Relaxed surfaces of InLi5O4 (Pbca)

Miller indices refer to the conventional cell with roughly a = 9.3 Å, b = 9.5 Å, c = 9.2 Å. A slab's termination, or an adsorbate's site, needn't be the most stable one. Unless it was free, the lattice is the bulk crystal's, which may come from another functional.

A (001) slab (8 In, 40 Li and 32 O atoms), relaxed in RPBE with the first 48 atoms held:
80
Lattice="9.5831 0 0 0 9.7113 0 0 0 25.8065" pbc="T T F"
O 4.559 0.001 10.441
O 0.233 4.857 10.441
O 2.381 2.41 10.511
O 7.172 2.41 10.539
O 2.411 7.266 10.511
O 7.202 7.266 10.539
O 9.35 0.001 10.608
O 5.024 4.857 10.608
Li 5.931 0.979 11.385
Li 8.444 5.835 11.385
Li 3.497 3.703 11.505
Li 1.295 8.559 11.505
Li 3.44 1.133 11.708
Li 8.529 1.584 11.745
Li 1.352 5.989 11.708
Li 5.846 6.44 11.745
Li 0.941 3.527 11.865
In 6.207 3.674 11.927
Li 3.851 8.383 11.865
In 8.168 8.53 11.927
O 4.727 2.372 12.649
O 0.064 7.228 12.649
O 7.092 0.257 12.947
O 2.301 4.599 12.859
O 7.282 5.112 12.947
O 2.491 9.455 12.859
O 9.519 2.483 13.157
O 4.856 7.339 13.157
In 1.415 1.182 13.88
Li 5.733 1.329 13.941
In 3.376 6.037 13.88
Li 8.642 6.184 13.941
Li 3.737 3.271 14.062
Li 8.231 3.722 14.098
Li 1.055 8.127 14.062
Li 6.143 8.578 14.098
Li 8.288 1.152 14.301
Li 6.086 6.008 14.301
Li 1.14 3.876 14.421
Li 3.652 8.732 14.421
O 4.559 4.854 15.198
O 0.233 9.71 15.198
O 2.381 2.445 15.268
O 7.172 2.445 15.295
O 2.411 7.301 15.268
O 7.202 7.301 15.295
O 9.35 4.854 15.365
O 5.024 9.71 15.365
O 4.566 2.766 7.848
Li 6.117 3.789 7.781
O 0.225 7.622 7.848
Li 8.257 8.645 7.781
O 7.549 4.794 8.385
O 6.826 9.649 8.385
In 5.148 1.102 8.766
In 9.226 5.958 8.766
Li 3.116 3.061 8.996
Li 1.675 7.917 8.996
Li 7.976 0.825 9.558
Li 6.399 5.681 9.558
Li 8.329 3.653 9.726
Li 6.046 8.508 9.726
Li 1.207 1.123 10.291
Li 3.584 5.978 10.291
Li 5.999 3.733 15.516
Li 8.376 8.589 15.516
Li 3.537 1.203 16.081
Li 1.254 6.059 16.081
Li 3.184 4.031 16.249
Li 1.607 8.886 16.249
Li 7.908 1.794 16.811
Li 6.467 6.65 16.811
In 0.357 3.754 17.04
In 4.435 8.609 17.04
O 2.757 0.062 17.421
O 2.034 4.918 17.421
Li 1.326 1.067 18.025
O 9.358 2.089 17.958
Li 3.466 5.922 18.025
O 5.017 6.945 17.958

A (001) slab with H added as an adsorbate (1 H, 8 In, 40 Li and 32 O atoms, net moment 1 μB), relaxed in RPBE with the first 56 atoms held:
81
Lattice="9.5831 0 0 0 9.7113 0 0 0 25.8065" pbc="T T F"
Li 6.117 3.789 6.531
Li 8.257 8.645 6.531
O 4.566 2.766 6.598
O 0.225 7.622 6.598
O 7.549 4.794 7.135
O 6.826 9.649 7.135
In 5.148 1.102 7.516
In 9.226 5.958 7.516
Li 3.116 3.061 7.746
Li 1.675 7.917 7.746
Li 7.976 0.825 8.308
Li 6.399 5.681 8.308
Li 8.329 3.653 8.476
Li 6.046 8.508 8.476
Li 1.207 1.123 9.041
Li 3.584 5.978 9.041
O 4.559 0.001 9.191
O 0.233 4.857 9.191
O 2.381 2.41 9.261
O 7.172 2.41 9.289
O 2.411 7.266 9.261
O 7.202 7.266 9.289
O 9.35 0.001 9.358
O 5.024 4.857 9.358
Li 5.931 0.979 10.135
Li 8.444 5.835 10.135
Li 3.497 3.703 10.255
Li 1.295 8.559 10.255
Li 3.44 1.133 10.458
Li 8.529 1.584 10.495
Li 1.352 5.989 10.458
Li 5.846 6.44 10.495
Li 0.941 3.527 10.615
Li 3.851 8.383 10.615
In 6.207 3.674 10.677
In 8.168 8.53 10.677
O 4.727 2.372 11.399
O 0.064 7.228 11.399
O 2.301 4.599 11.609
O 2.491 9.455 11.609
O 7.092 0.257 11.697
O 7.282 5.112 11.697
O 9.519 2.483 11.907
O 4.856 7.339 11.907
In 1.415 1.182 12.63
In 3.376 6.037 12.63
Li 5.733 1.329 12.691
Li 8.642 6.184 12.691
Li 3.737 3.271 12.812
Li 8.231 3.722 12.848
Li 1.055 8.127 12.812
Li 6.143 8.578 12.848
Li 8.288 1.152 13.051
Li 6.086 6.008 13.051
Li 1.14 3.876 13.171
Li 3.652 8.732 13.171
O 7.107 2.413 13.772
O 2.335 7.346 13.888
O 2.391 2.554 14.012
O 4.624 4.847 13.971
O 0.254 9.602 13.996
O 4.792 0.139 14.08
Li 5.928 3.619 14.068
O 9.474 4.964 14.063
O 6.889 7.389 14.22
Li 8.383 8.457 14.422
Li 1.281 6.098 14.739
Li 3.436 1.167 14.964
Li 1.858 8.706 15.041
Li 3.159 4.089 15.084
Li 5.519 6.157 15.266
Li 7.538 1.934 15.465
In 5.708 8.766 15.684
Li 0.596 0.977 15.822
In 0.298 3.938 15.87
O 1.982 5.069 16.201
O 2.293 0.294 16.258
O 9.015 2.278 16.48
O 4.722 7.183 16.537
Li 3.192 6.323 16.862
H 2.633 0.119 17.144

A (001) slab with H added as an adsorbate (1 H, 8 In, 40 Li and 32 O atoms), relaxed in RPBE with the first 56 atoms held:
81
Lattice="9.5831 0 0 0 9.7113 0 0 0 25.8065" pbc="T T F"
Li 6.117 3.789 6.531
Li 8.257 8.645 6.531
O 4.566 2.766 6.598
O 0.225 7.622 6.598
O 7.549 4.794 7.135
O 6.826 9.649 7.135
In 5.148 1.102 7.516
In 9.226 5.958 7.516
Li 3.116 3.061 7.746
Li 1.675 7.917 7.746
Li 7.976 0.825 8.308
Li 6.399 5.681 8.308
Li 8.329 3.653 8.476
Li 6.046 8.508 8.476
Li 1.207 1.123 9.041
Li 3.584 5.978 9.041
O 4.559 0.001 9.191
O 0.233 4.857 9.191
O 2.381 2.41 9.261
O 7.172 2.41 9.289
O 2.411 7.266 9.261
O 7.202 7.266 9.289
O 9.35 0.001 9.358
O 5.024 4.857 9.358
Li 5.931 0.979 10.135
Li 8.444 5.835 10.135
Li 3.497 3.703 10.255
Li 1.295 8.559 10.255
Li 3.44 1.133 10.458
Li 8.529 1.584 10.495
Li 1.352 5.989 10.458
Li 5.846 6.44 10.495
Li 0.941 3.527 10.615
Li 3.851 8.383 10.615
In 6.207 3.674 10.677
In 8.168 8.53 10.677
O 4.727 2.372 11.399
O 0.064 7.228 11.399
O 2.301 4.599 11.609
O 2.491 9.455 11.609
O 7.092 0.257 11.697
O 7.282 5.112 11.697
O 9.519 2.483 11.907
O 4.856 7.339 11.907
In 1.415 1.182 12.63
In 3.376 6.037 12.63
Li 5.733 1.329 12.691
Li 8.642 6.184 12.691
Li 3.737 3.271 12.812
Li 8.231 3.722 12.848
Li 1.055 8.127 12.812
Li 6.143 8.578 12.848
Li 8.288 1.152 13.051
Li 6.086 6.008 13.051
Li 1.14 3.876 13.171
Li 3.652 8.732 13.171
O 4.697 4.7 13.789
O 7.278 7.241 13.822
O 2.303 7.369 13.926
O 0.15 0.022 13.986
O 2.351 2.599 14.02
O 4.9 0.227 14.082
O 7.184 2.192 14.237
O 9.455 4.743 14.206
Li 8.446 8.465 14.174
Li 6.112 3.752 14.449
H 6.507 1.535 14.535
Li 1.262 6.071 14.809
Li 3.395 1.257 14.856
Li 3.361 4.151 15.003
Li 1.729 8.872 15.082
Li 8.795 1.264 15.43
Li 6.477 6.896 15.421
In 0.696 3.691 15.848
O 2.211 5.052 16.142
In 4.812 9.164 16.172
O 2.796 0.11 16.263
O 5.082 7.164 16.53
Li 3.5 6.282 16.649
O 0.118 2.045 16.8
Li 1.592 1.047 17.22

A (001) slab with H added as an adsorbate (1 H, 8 In, 40 Li and 32 O atoms, net moment 1 μB), relaxed in RPBE with the first 56 atoms held:
81
Lattice="9.5831 0 0 0 9.7113 0 0 0 25.8065" pbc="T T F"
Li 6.117 3.789 6.531
Li 8.257 8.645 6.531
O 4.566 2.766 6.598
O 0.225 7.622 6.598
O 7.549 4.794 7.135
O 6.826 9.649 7.135
In 5.148 1.102 7.516
In 9.226 5.958 7.516
Li 3.116 3.061 7.746
Li 1.675 7.917 7.746
Li 7.976 0.825 8.308
Li 6.399 5.681 8.308
Li 8.329 3.653 8.476
Li 6.046 8.508 8.476
Li 1.207 1.123 9.041
Li 3.584 5.978 9.041
O 4.559 0.001 9.191
O 0.233 4.857 9.191
O 2.381 2.41 9.261
O 7.172 2.41 9.289
O 2.411 7.266 9.261
O 7.202 7.266 9.289
O 9.35 0.001 9.358
O 5.024 4.857 9.358
Li 5.931 0.979 10.135
Li 8.444 5.835 10.135
Li 3.497 3.703 10.255
Li 1.295 8.559 10.255
Li 3.44 1.133 10.458
Li 8.529 1.584 10.495
Li 1.352 5.989 10.458
Li 5.846 6.44 10.495
Li 0.941 3.527 10.615
Li 3.851 8.383 10.615
In 6.207 3.674 10.677
In 8.168 8.53 10.677
O 4.727 2.372 11.399
O 0.064 7.228 11.399
O 2.301 4.599 11.609
O 2.491 9.455 11.609
O 7.092 0.257 11.697
O 7.282 5.112 11.697
O 9.519 2.483 11.907
O 4.856 7.339 11.907
In 1.415 1.182 12.63
In 3.376 6.037 12.63
Li 5.733 1.329 12.691
Li 8.642 6.184 12.691
Li 3.737 3.271 12.812
Li 8.231 3.722 12.848
Li 1.055 8.127 12.812
Li 6.143 8.578 12.848
Li 8.288 1.152 13.051
Li 6.086 6.008 13.051
Li 1.14 3.876 13.171
Li 3.652 8.732 13.171
O 4.699 4.699 13.785
O 7.288 7.242 13.808
O 2.297 7.361 13.919
O 0.151 0.023 13.979
O 2.351 2.598 14.007
O 4.896 0.229 14.054
O 7.189 2.199 14.237
O 9.446 4.739 14.195
Li 8.446 8.469 14.176
H 6.509 1.549 14.544
Li 6.124 3.765 14.455
Li 3.403 1.25 14.841
Li 1.246 6.07 14.791
Li 3.365 4.151 15.005
Li 1.753 8.875 15.086
Li 8.785 1.277 15.431
Li 6.456 6.925 15.399
In 0.688 3.703 15.847
O 2.205 5.062 16.122
In 4.862 9.23 16.197
O 2.813 0.121 16.253
O 5.06 7.202 16.484
Li 3.477 6.341 16.579
O 0.126 2.051 16.793
Li 1.613 1.062 17.201

A (001) slab (8 In, 40 Li and 32 O atoms), relaxed in RPBE with the first 56 atoms held:
80
Lattice="9.5831 0 0 0 9.7113 0 0 0 25.8065" pbc="T T F"
Li 6.117 3.789 6.531
Li 8.257 8.645 6.531
O 4.566 2.766 6.598
O 0.225 7.622 6.598
O 7.549 4.794 7.135
O 6.826 9.649 7.135
In 5.148 1.102 7.516
In 9.226 5.958 7.516
Li 3.116 3.061 7.746
Li 1.675 7.917 7.746
Li 7.976 0.825 8.308
Li 6.399 5.681 8.308
Li 8.329 3.653 8.476
Li 6.046 8.508 8.476
Li 1.207 1.123 9.041
Li 3.584 5.978 9.041
O 4.559 0.001 9.191
O 0.233 4.857 9.191
O 2.381 2.41 9.261
O 7.172 2.41 9.289
O 2.411 7.266 9.261
O 7.202 7.266 9.289
O 9.35 0.001 9.358
O 5.024 4.857 9.358
Li 5.931 0.979 10.135
Li 8.444 5.835 10.135
Li 3.497 3.703 10.255
Li 1.295 8.559 10.255
Li 3.44 1.133 10.458
Li 8.529 1.584 10.495
Li 1.352 5.989 10.458
Li 5.846 6.44 10.495
Li 0.941 3.527 10.615
Li 3.851 8.383 10.615
In 6.207 3.674 10.677
In 8.168 8.53 10.677
O 4.727 2.372 11.399
O 0.064 7.228 11.399
O 2.301 4.599 11.609
O 2.491 9.455 11.609
O 7.092 0.257 11.697
O 7.282 5.112 11.697
O 9.519 2.483 11.907
O 4.856 7.339 11.907
In 1.415 1.182 12.63
In 3.376 6.037 12.63
Li 5.733 1.329 12.691
Li 8.642 6.184 12.691
Li 3.737 3.271 12.812
Li 8.231 3.722 12.848
Li 1.055 8.127 12.812
Li 6.143 8.578 12.848
Li 8.288 1.152 13.051
Li 6.086 6.008 13.051
Li 1.14 3.876 13.171
Li 3.652 8.732 13.171
O 4.621 4.737 13.78
O 0.17 9.591 13.776
O 7.179 2.394 13.916
O 7.195 7.248 13.916
O 2.346 2.575 14.075
O 2.448 7.432 14.075
O 4.733 0.049 14.226
Li 6.029 3.678 14.161
O 0.062 4.906 14.229
Li 8.347 8.531 14.163
Li 3.357 1.222 14.983
Li 3.363 4.118 15.011
Li 1.437 6.079 14.986
Li 1.432 8.975 15.009
Li 7.931 1.933 15.508
Li 6.451 6.781 15.51
In 0.694 3.632 15.776
In 4.109 8.49 15.777
O 2.523 0.016 16.304
O 2.275 4.874 16.307
O 9.377 2.086 16.673
O 5.007 6.946 16.679
Li 1.175 0.951 17.085
Li 3.624 5.81 17.082
